Relaxed surfaces of BaCu (P63/mmc)

Miller indices refer to the conventional cell with roughly a = 4.5 Å, c = 16.4 Å. A slab's termination, or an adsorbate's site, needn't be the most stable one. Unless it was free, the lattice is the bulk crystal's, which may come from another functional.

A (0001) slab (4 Ba and 4 Cu atoms), relaxed in r2SCAN:
8
Lattice="4.4641 0 0 -2.232 3.866 0 0 0 28.2311" pbc="T T F"
Ba 0 2.577 7.905
Cu 0 0 9.913
Cu 2.232 1.289 9.915
Ba 0 2.577 12.015
Ba 2.232 1.289 16.216
Cu 0 0 18.318
Cu 0 2.577 18.316
Ba 2.232 1.289 20.326

A (0001) slab with H added as an adsorbate (12 Ba, 12 Cu and 1 H atoms), relaxed in r2SCAN with the first 12 atoms held:
25
Lattice="0 7.732 0 -6.6961 3.866 0 0 0 28.2311" pbc="T T F"
Ba -4.464 2.577 6.655
Ba 0 2.577 6.655
Ba -2.232 6.443 6.655
Cu 0 0 8.663
Cu -2.232 1.289 8.665
Cu -2.232 3.866 8.663
Cu -4.464 5.155 8.665
Cu 0 5.155 8.665
Cu -4.464 7.732 8.663
Ba -4.464 2.577 10.765
Ba 0 2.577 10.765
Ba -2.232 6.443 10.765
Ba -2.153 1.243 14.973
Ba -4.394 5.123 14.973
Ba -6.634 8.976 14.973
Cu -4.391 2.535 16.924
Cu -6.652 3.841 17.041
Cu -2.133 3.84 17.041
Cu -4.393 7.66 17.041
Cu -6.625 6.402 17.092
Cu -2.161 6.402 17.092
Ba -2.299 1.327 19.095
Ba -4.392 4.953 19.094
Ba -6.485 9.059 19.094
H -4.393 2.536 20.186

A (0001) slab with H added as an adsorbate (12 Ba, 12 Cu and 1 H atoms), relaxed in r2SCAN with the first 12 atoms held:
25
Lattice="0 7.732 0 -6.6961 3.866 0 0 0 28.2311" pbc="T T F"
Ba -4.464 2.577 6.655
Ba 0 2.577 6.655
Ba -2.232 6.443 6.655
Cu 0 0 8.663
Cu -2.232 1.289 8.665
Cu -2.232 3.866 8.663
Cu -4.464 5.155 8.665
Cu 0 5.155 8.665
Cu -4.464 7.732 8.663
Ba -4.464 2.577 10.765
Ba 0 2.577 10.765
Ba -2.232 6.443 10.765
Ba -2.274 1.313 14.965
Ba -4.464 5.107 14.965
Ba -6.655 9.045 14.965
Cu -0.043 0.025 17.018
Cu 0 2.577 17.006
Cu -2.189 3.891 17.018
Cu -2.232 6.443 17.006
Cu -4.464 7.683 17.018
Cu -4.464 2.577 17.235
H -4.464 2.577 18.999
Ba -2.246 1.297 19.059
Ba -4.464 5.138 19.059
Ba -6.682 9.029 19.059

A (0001) slab with CH3 added as an adsorbate (12 Ba, 1 C, 12 Cu and 3 H atoms), relaxed in r2SCAN with the first 12 atoms held:
28
Lattice="0 7.732 0 -6.6961 3.866 0 0 0 28.2311" pbc="T T F"
Ba -4.464 2.577 6.655
Ba 0 2.577 6.655
Ba -2.232 6.443 6.655
Cu 0 0 8.663
Cu -2.232 1.289 8.665
Cu -2.232 3.866 8.663
Cu -4.464 5.155 8.665
Cu 0 5.155 8.665
Cu -4.464 7.732 8.663
Ba -4.464 2.577 10.765
Ba 0 2.577 10.765
Ba -2.232 6.443 10.765
Ba -2.221 1.282 14.962
Ba -0.011 5.148 14.962
Ba -4.464 5.168 14.962
Cu -4.464 2.577 16.919
Cu -0.026 0.015 17.039
Cu -2.206 3.881 17.039
Cu -4.464 7.702 17.039
Cu 0 2.577 17.09
Cu -2.232 6.443 17.089
Ba -2.381 1.375 19.103
Ba -4.464 4.983 19.103
Ba -6.547 9.107 19.103
C -4.464 2.577 20.863
H -5.333 3.081 21.334
H -3.593 3.078 21.334
H -4.466 9.305 21.334
